Relaxed structures: V10Co

Films of V10Co were cut with (001), (100) or (110) faces. Each has the bulk's composition, and bare surfaces. Indices refer to the conventional cell of the ordered crystal (C2/m). On the cubic axes of the simpler crystal in which V and Co aren't told apart, (001) is of the type {433}, (100) is of the type {611} and (110) is of the type {653}. The in-plane lattice was held at the bulk's, and all atoms relaxed.

V10Co (C2/m), relaxed in PBEsol:
{"group": "C2/m", "cell": {"a": 11.977, "b": 4.16, "c": 6.386, "beta": 119.63}, "sites": [["Co", "2a", 0, 0, 0], ["V", "4i", 0.0467, 0.5, 0.7278], ["V", "4i", 0.0919, 0, 0.4509], ["V", "4i", 0.1347, 0.5, 0.1804], ["V", "4i", 0.1818, 0, 0.9107], ["V", "4i", 0.2253, 0.5, 0.6357]]}

V10Co (C2/m), relaxed in r2SCAN+rVV10:
{"group": "C2/m", "cell": {"a": 12.002, "b": 4.202, "c": 6.388, "beta": 119.42}, "sites": [["Co", "2a", 0, 0, 0], ["V", "4i", 0.0471, 0.5, 0.7266], ["V", "4i", 0.0917, 0, 0.4501], ["V", "4i", 0.1343, 0.5, 0.18], ["V", "4i", 0.1817, 0, 0.9105], ["V", "4i", 0.2249, 0.5, 0.6353]]}

The (001) surface of V10Co (C2/m), 11.1 Å film, relaxed in r2SCAN:
22
Lattice="4.2148 0 0 -2.1074 6.0147 0 0 0 23.5588" pbc="T T F"
V 0 2.953 6.824
V 0 5.422 7.098
V 2.107 1.855 7.566
V 2.107 4.225 7.983
V 0 0.702 8.41
Co 0 3.212 9.058
V 0 5.635 9.468
V 2.107 2.153 9.996
V 2.107 4.618 10.538
V 0 1.044 11.02
V 0 3.505 11.591
V 0 6.012 11.968
V 2.107 2.459 12.539
V 2.107 4.899 13.021
V 0 1.35 13.563
V 0 3.882 14.09
Co 2.107 0.29 14.501
V 2.107 2.8 15.149
V 2.107 5.292 15.575
V 0 1.648 15.993
V 0 4.095 16.461
V 2.107 0.549 16.735

The (001) surface of V10Co (C2/m), 11.1 Å film, relaxed in PBEsol:
22
Lattice="4.1602 0 0 -2.0801 5.9881 0 0 0 23.5588" pbc="T T F"
V 0 2.922 6.827
V 0 5.368 7.118
V 2.08 1.831 7.579
V 2.08 4.191 8.001
V 0 0.692 8.428
Co 0 3.182 9.075
V 0 5.6 9.479
V 2.08 2.13 10.004
V 2.08 4.586 10.535
V 0 1.039 11.02
V 0 3.486 11.59
V 2.08 0.001 11.969
V 2.08 2.448 12.539
V 2.08 4.889 13.023
V 0 1.356 13.555
V 0 3.875 14.08
Co 2.08 0.305 14.484
V 2.08 2.795 15.131
V 2.08 5.284 15.558
V 0 1.656 15.98
V 0 4.107 16.441
V 2.08 0.565 16.732

The (001) surface of V10Co (C2/m), 11.1 Å film, relaxed in r2SCAN+rVV10:
22
Lattice="4.2018 0 0 -2.1009 6.0014 0 0 0 23.5588" pbc="T T F"
V 0 2.944 6.825
V 0 5.408 7.099
V 2.101 1.848 7.569
V 2.101 4.214 7.989
V 0 0.7 8.416
Co 0 3.202 9.063
V 0 5.62 9.473
V 2.101 2.145 9.999
V 2.101 4.606 10.539
V 0 1.041 11.021
V 0 3.497 11.588
V 0 5.999 11.971
V 2.101 2.453 12.538
V 2.101 4.89 13.02
V 0 1.349 13.56
V 0 3.876 14.086
Co 2.101 0.292 14.496
V 2.101 2.794 15.143
V 2.101 5.282 15.57
V 0 1.647 15.989
V 0 4.088 16.46
V 2.101 0.551 16.734

The (100) surface of V10Co (C2/m), 10.4 Å film, relaxed in r2SCAN:
22
Lattice="4.2148 0 0 0 6.4016 0 0 0 22.896" pbc="T T F"
V 0 0.581 6.584
V 2.107 4.992 7.113
V 0 2.935 7.485
V 2.107 1.094 7.835
V 0 5.426 8.294
Co 2.107 3.439 8.808
V 0 1.43 9.274
V 2.107 5.816 9.801
V 0 3.812 10.256
V 2.107 1.78 10.746
V 0 6.179 11.212
V 2.107 4.123 11.684
V 0 2.12 12.15
V 2.107 0.089 12.64
V 0 4.486 13.095
V 2.107 2.471 13.622
Co 0 0.461 14.088
V 2.107 4.875 14.602
V 0 2.806 15.061
V 2.107 0.965 15.411
V 0 5.31 15.783
V 2.107 3.32 16.312

The (100) surface of V10Co (C2/m), 10.4 Å film, relaxed in PBEsol:
22
Lattice="4.1602 0 0 0 6.3857 0 0 0 22.896" pbc="T T F"
V 0 0.602 6.619
V 2.08 5 7.124
V 0 2.939 7.499
V 2.08 1.088 7.865
V 0 5.409 8.321
Co 2.08 3.433 8.824
V 0 1.426 9.292
V 2.08 5.796 9.811
V 0 3.8 10.268
V 2.08 1.778 10.755
V 0 6.162 11.218
V 2.08 4.114 11.678
V 0 2.113 12.141
V 2.08 0.091 12.628
V 0 4.48 13.085
V 2.08 2.464 13.604
Co 0 0.457 14.072
V 2.08 4.867 14.575
V 0 2.802 15.031
V 2.08 0.951 15.397
V 0 5.276 15.772
V 2.08 3.288 16.277

The (100) surface of V10Co (C2/m), 10.4 Å film, relaxed in r2SCAN+rVV10:
22
Lattice="4.2018 0 0 0 6.3886 0 0 0 22.896" pbc="T T F"
V 0 0.579 6.585
V 2.101 4.975 7.113
V 0 2.934 7.485
V 2.101 1.093 7.838
V 0 5.412 8.301
Co 2.101 3.431 8.819
V 0 1.425 9.277
V 2.101 5.801 9.803
V 0 3.802 10.258
V 2.101 1.777 10.746
V 0 6.166 11.211
V 2.101 4.114 11.685
V 0 2.116 12.15
V 2.101 0.09 12.638
V 0 4.48 13.093
V 2.101 2.467 13.619
Co 0 0.461 14.077
V 2.101 4.869 14.594
V 0 2.799 15.058
V 2.101 0.958 15.411
V 0 5.306 15.783
V 2.101 3.313 16.311

The (110) surface of V10Co (C2/m), 7.7 Å film, relaxed in r2SCAN:
22
Lattice="6.4016 0.0087 0 -2.96 5.6441 0 0 0 20.363" pbc="T T F"
V 1.231 5.598 6.649
V 0.401 0.324 7.054
V 2.866 1.52 7.258
V -1.2 2.397 7.544
V 1.199 3.264 7.971
Co 3.465 4.108 8.353
V -0.579 4.984 8.53
V 4.755 0.255 8.956
V 0.726 1.1 9.267
V 3.087 1.989 9.671
V -0.926 2.87 9.965
V 1.402 3.763 10.398
V 3.79 4.653 10.692
V -0.25 5.532 11.096
V 5.082 0.742 11.407
V 1.054 1.648 11.833
Co 3.412 2.533 12.01
V -0.724 3.369 12.392
V 1.675 4.236 12.819
V -2.391 5.113 13.105
V 3.035 0.665 13.309
V 5.646 1.043 13.714

The (110) surface of V10Co (C2/m), 7.7 Å film, relaxed in PBEsol:
22
Lattice="6.3857 0 0 -2.9603 5.6055 0 0 0 20.363" pbc="T T F"
V 1.318 5.439 6.712
V 0.403 0.374 7.07
V 2.846 1.48 7.299
V -1.24 2.369 7.567
V 1.176 3.204 7.995
Co 3.44 4.081 8.35
V -0.567 4.957 8.558
V 4.752 0.236 8.975
V 0.715 1.088 9.284
V 3.073 1.971 9.662
V -0.936 2.855 9.955
V 1.402 3.727 10.408
V 3.777 4.611 10.701
V -0.249 5.494 11.079
V 5.06 0.741 11.388
V 1.032 1.625 11.805
Co 3.411 2.501 12.014
V -0.711 3.378 12.368
V 1.705 4.213 12.796
V -2.381 5.102 13.064
V 3.022 0.602 13.293
V 5.532 1.143 13.651

The (110) surface of V10Co (C2/m), 7.7 Å film, relaxed in r2SCAN+rVV10:
22
Lattice="6.3886 0.0076 0 -2.9549 5.6301 0 0 0 20.363" pbc="T T F"
V 1.231 5.567 6.655
V 0.403 0.319 7.052
V 2.854 1.517 7.261
V -1.202 2.39 7.541
V 1.193 3.25 7.972
Co 3.454 4.096 8.355
V -0.578 4.972 8.535
V 4.746 0.253 8.959
V 0.723 1.097 9.27
V 3.079 1.983 9.671
V -0.926 2.862 9.963
V 1.399 3.754 10.4
V 3.783 4.64 10.692
V -0.249 5.519 11.094
V 5.071 0.74 11.404
V 1.051 1.644 11.829
Co 3.408 2.527 12.008
V -0.72 3.365 12.391
V 1.676 4.226 12.822
V -2.38 5.098 13.102
V 3.025 0.667 13.311
V 5.63 1.056 13.708
